Relaxed surfaces of Zn7MgSn2Pb2O8 (P1)

Miller indices refer to the conventional cell with roughly a = 5.6 Å, b = 3.3 Å, c = 17.1 Å, alpha = 85.6°, beta = 83.3°, gamma = 90.0°. A slab's termination, or an adsorbate's site, needn't be the most stable one. Unless it was free, the lattice is the bulk crystal's, which may come from another functional.

A (001) slab (1 Mg, 8 O, 2 Pb, 2 Sn and 7 Zn atoms), relaxed in r2SCAN+rVV10 with the first 8 atoms held:
20
Lattice="3.2586 0 0 0.0022 5.6276 0 0 0 28.8914" pbc="T T F"
Zn 1.638 1.055 12.806
O 1.561 4.668 12.801
Zn 3.192 3.833 13.528
O 0.013 1.822 13.566
O 3.214 3.872 15.532
Zn 3.242 1.855 15.57
Zn 1.585 4.683 16.213
O 1.611 1.058 16.267
Pb 1.451 2.104 6.948
Pb 2.895 4.922 7.655
Sn 1.806 1.531 9.966
Sn 1.376 4.332 10.616
O 1.592 4.642 18.241
Zn 1.6 1.025 18.285
O 3.229 1.836 18.919
Zn 3.221 3.79 18.861
O 3.223 3.848 20.931
Mg 3.226 1.86 20.961
Zn 1.593 4.824 21.236
O 1.597 1.016 21.445

A (001) slab (1 Mg, 8 O, 2 Pb, 2 Sn and 7 Zn atoms), relaxed in RPBE with the first 12 atoms held:
20
Lattice="3.3387 0 0 0.0089 5.7281 0 0 0 29.8391" pbc="T T F"
Sn 2.487 1.572 10.617
Sn 1.439 4.448 11.193
Zn 1.643 1.125 13.38
O 1.588 4.769 13.454
O 3.318 1.875 14.22
Zn 3.259 3.941 14.231
Zn 3.295 1.865 16.278
O 3.278 3.944 16.286
O 1.625 1.078 17.045
Zn 1.609 4.743 17.035
Zn 1.619 1.08 19.097
O 1.61 4.731 19.112
Pb 1.921 2.519 7.569
Pb 0.169 5.375 8.118
O 3.286 1.871 19.825
Zn 3.28 3.884 19.8
Mg 3.283 1.865 21.922
O 3.284 3.906 21.928
Zn 1.614 4.903 22.286
O 1.613 1.034 22.464

A (001) slab with H added as an adsorbate (1 H, 2 Mg, 16 O, 4 Pb, 4 Sn and 14 Zn atoms), relaxed in RPBE with the first 36 atoms held:
41
Lattice="-3.3299 5.7281 0 -3.3476 -5.7281 0 0 0 29.8391" pbc="T T F"
O -5.064 1.034 6.125
O -1.725 1.034 6.125
Zn -5.072 -0.825 6.303
Zn -1.734 -0.825 6.303
Mg -3.403 -3.863 6.667
O -3.402 -1.822 6.661
Mg -3.395 1.865 6.667
O -3.394 3.906 6.661
O -3.4 -3.857 8.765
Zn -3.407 -1.844 8.789
O -3.391 1.871 8.765
Zn -3.398 3.884 8.789
O -5.077 -0.997 9.477
O -1.738 -0.997 9.477
Zn -5.059 1.08 9.492
Zn -1.72 1.08 9.492
O -5.053 1.078 11.544
O -1.714 1.078 11.544
Zn -5.077 -0.985 11.554
Zn -1.738 -0.985 11.554
Zn -3.391 -3.863 12.311
O -3.409 -1.784 12.303
Zn -3.382 1.865 12.311
O -3.4 3.944 12.303
O -3.369 -3.853 14.369
Zn -3.427 -1.788 14.358
O -3.36 1.875 14.369
Zn -3.419 3.941 14.358
O -5.098 -0.959 15.135
O -1.759 -0.959 15.135
Zn -5.034 1.125 15.209
Zn -1.695 1.125 15.209
Sn -5.248 -1.28 17.396
Sn -1.909 -1.28 17.396
Sn -4.199 -4.156 17.972
Sn -4.191 1.572 17.972
Pb -3.4 -0.827 20.284
Pb -1.54 1.938 20.97
Pb -4.918 2.013 20.963
Pb -3.228 4.823 21.514
H -2.994 4.76 23.375

A (001) slab with H added as an adsorbate (1 H, 2 Mg, 16 O, 4 Pb, 4 Sn and 14 Zn atoms), relaxed in RPBE with the first 36 atoms held:
41
Lattice="-3.3299 5.7281 0 -3.3476 -5.7281 0 0 0 29.8391" pbc="T T F"
O -5.064 1.034 6.125
O -1.725 1.034 6.125
Zn -5.072 -0.825 6.303
Zn -1.734 -0.825 6.303
Mg -3.403 -3.863 6.667
O -3.402 -1.822 6.661
Mg -3.395 1.865 6.667
O -3.394 3.906 6.661
O -3.4 -3.857 8.765
Zn -3.407 -1.844 8.789
O -3.391 1.871 8.765
Zn -3.398 3.884 8.789
O -5.077 -0.997 9.477
O -1.738 -0.997 9.477
Zn -5.059 1.08 9.492
Zn -1.72 1.08 9.492
O -5.053 1.078 11.544
O -1.714 1.078 11.544
Zn -5.077 -0.985 11.554
Zn -1.738 -0.985 11.554
Zn -3.391 -3.863 12.311
O -3.409 -1.784 12.303
Zn -3.382 1.865 12.311
O -3.4 3.944 12.303
O -3.369 -3.853 14.369
Zn -3.427 -1.788 14.358
O -3.36 1.875 14.369
Zn -3.419 3.941 14.358
O -5.098 -0.959 15.135
O -1.759 -0.959 15.135
Zn -5.034 1.125 15.209
Zn -1.695 1.125 15.209
Sn -5.248 -1.28 17.396
Sn -1.909 -1.28 17.396
Sn -4.199 -4.156 17.972
Sn -4.191 1.572 17.972
H -3.495 -1.096 19.671
Pb -3.555 4.77 20.314
Pb -5.082 1.84 20.911
Pb -1.768 1.868 20.909
Pb -3.452 -1.027 21.591

A (001) slab with H added as an adsorbate (1 H, 2 Mg, 16 O, 4 Pb, 4 Sn and 14 Zn atoms), relaxed in RPBE with the first 28 atoms held:
41
Lattice="-3.3299 5.7281 0 -3.3476 -5.7281 0 0 0 29.8391" pbc="T T F"
Pb -4.765 -3.209 6.319
Pb -4.756 2.519 6.319
Pb -3.179 -0.353 6.868
Pb -3.17 5.375 6.868
Sn -4.199 -4.156 9.367
Sn -4.191 1.572 9.367
Sn -5.248 -1.28 9.943
Sn -1.909 -1.28 9.943
Zn -5.034 1.125 12.13
Zn -1.695 1.125 12.13
O -5.098 -0.959 12.204
O -1.759 -0.959 12.204
O -3.369 -3.853 12.97
Zn -3.427 -1.788 12.981
O -3.36 1.875 12.97
Zn -3.419 3.941 12.981
Zn -3.391 -3.863 15.028
O -3.409 -1.784 15.036
Zn -3.382 1.865 15.028
O -3.4 3.944 15.036
Zn -5.077 -0.985 15.785
Zn -1.738 -0.985 15.785
O -5.053 1.078 15.795
O -1.714 1.078 15.795
Zn -5.059 1.08 17.847
Zn -1.72 1.08 17.847
O -5.077 -0.997 17.862
O -1.738 -0.997 17.862
Zn -3.414 -1.845 18.502
Zn -3.391 3.883 18.503
O -3.41 -3.873 18.672
O -3.382 1.854 18.673
Mg -3.344 -3.784 20.682
Mg -3.456 1.945 20.682
O -3.443 -1.773 20.756
O -3.353 3.955 20.756
Zn -1.733 -0.976 21.101
Zn -5.072 -0.737 21.127
O -5.065 1.131 21.4
O -1.727 1.106 21.491
H -1.727 1.204 22.463

A (001) slab with OH added as an adsorbate (1 H, 2 Mg, 17 O, 4 Pb, 4 Sn and 14 Zn atoms), relaxed in RPBE with the first 36 atoms held:
42
Lattice="-3.3299 5.7281 0 -3.3476 -5.7281 0 0 0 29.8391" pbc="T T F"
O -5.064 1.034 6.125
O -1.725 1.034 6.125
Zn -5.072 -0.825 6.303
Zn -1.734 -0.825 6.303
Mg -3.403 -3.863 6.667
O -3.402 -1.822 6.661
Mg -3.395 1.865 6.667
O -3.394 3.906 6.661
O -3.4 -3.857 8.765
Zn -3.407 -1.844 8.789
O -3.391 1.871 8.765
Zn -3.398 3.884 8.789
O -5.077 -0.997 9.477
O -1.738 -0.997 9.477
Zn -5.059 1.08 9.492
Zn -1.72 1.08 9.492
O -5.053 1.078 11.544
O -1.714 1.078 11.544
Zn -5.077 -0.985 11.554
Zn -1.738 -0.985 11.554
Zn -3.391 -3.863 12.311
O -3.409 -1.784 12.303
Zn -3.382 1.865 12.311
O -3.4 3.944 12.303
O -3.369 -3.853 14.369
Zn -3.427 -1.788 14.358
O -3.36 1.875 14.369
Zn -3.419 3.941 14.358
O -5.098 -0.959 15.135
O -1.759 -0.959 15.135
Zn -5.034 1.125 15.209
Zn -1.695 1.125 15.209
Sn -5.248 -1.28 17.396
Sn -1.909 -1.28 17.396
Sn -4.199 -4.156 17.972
Sn -4.191 1.572 17.972
Pb -2.413 0.587 20.537
Pb -5.774 0.434 20.588
Pb -4.214 3.336 21.263
Pb -4.443 -2.449 22.06
O -3.106 3.443 23.426
H -3.275 2.656 23.974

A (001) slab (2 Mg, 16 O, 4 Pb, 4 Sn and 14 Zn atoms), relaxed in RPBE with the first 36 atoms held:
40
Lattice="-3.3299 5.7281 0 -3.3476 -5.7281 0 0 0 29.8391" pbc="T T F"
O -5.064 1.034 6.125
O -1.725 1.034 6.125
Zn -5.072 -0.825 6.303
Zn -1.734 -0.825 6.303
Mg -3.403 -3.863 6.667
O -3.402 -1.822 6.661
Mg -3.395 1.865 6.667
O -3.394 3.906 6.661
O -3.4 -3.857 8.765
Zn -3.407 -1.844 8.789
O -3.391 1.871 8.765
Zn -3.398 3.884 8.789
O -5.077 -0.997 9.477
O -1.738 -0.997 9.477
Zn -5.059 1.08 9.492
Zn -1.72 1.08 9.492
O -5.053 1.078 11.544
O -1.714 1.078 11.544
Zn -5.077 -0.985 11.554
Zn -1.738 -0.985 11.554
Zn -3.391 -3.863 12.311
O -3.409 -1.784 12.303
Zn -3.382 1.865 12.311
O -3.4 3.944 12.303
O -3.369 -3.853 14.369
Zn -3.427 -1.788 14.358
O -3.36 1.875 14.369
Zn -3.419 3.941 14.358
O -5.098 -0.959 15.135
O -1.759 -0.959 15.135
Zn -5.034 1.125 15.209
Zn -1.695 1.125 15.209
Sn -5.248 -1.28 17.396
Sn -1.909 -1.28 17.396
Sn -4.199 -4.156 17.972
Sn -4.191 1.572 17.972
Pb -3.159 -0.436 20.362
Pb -3.151 5.294 20.365
Pb -4.767 -3.285 20.938
Pb -4.756 2.445 20.93
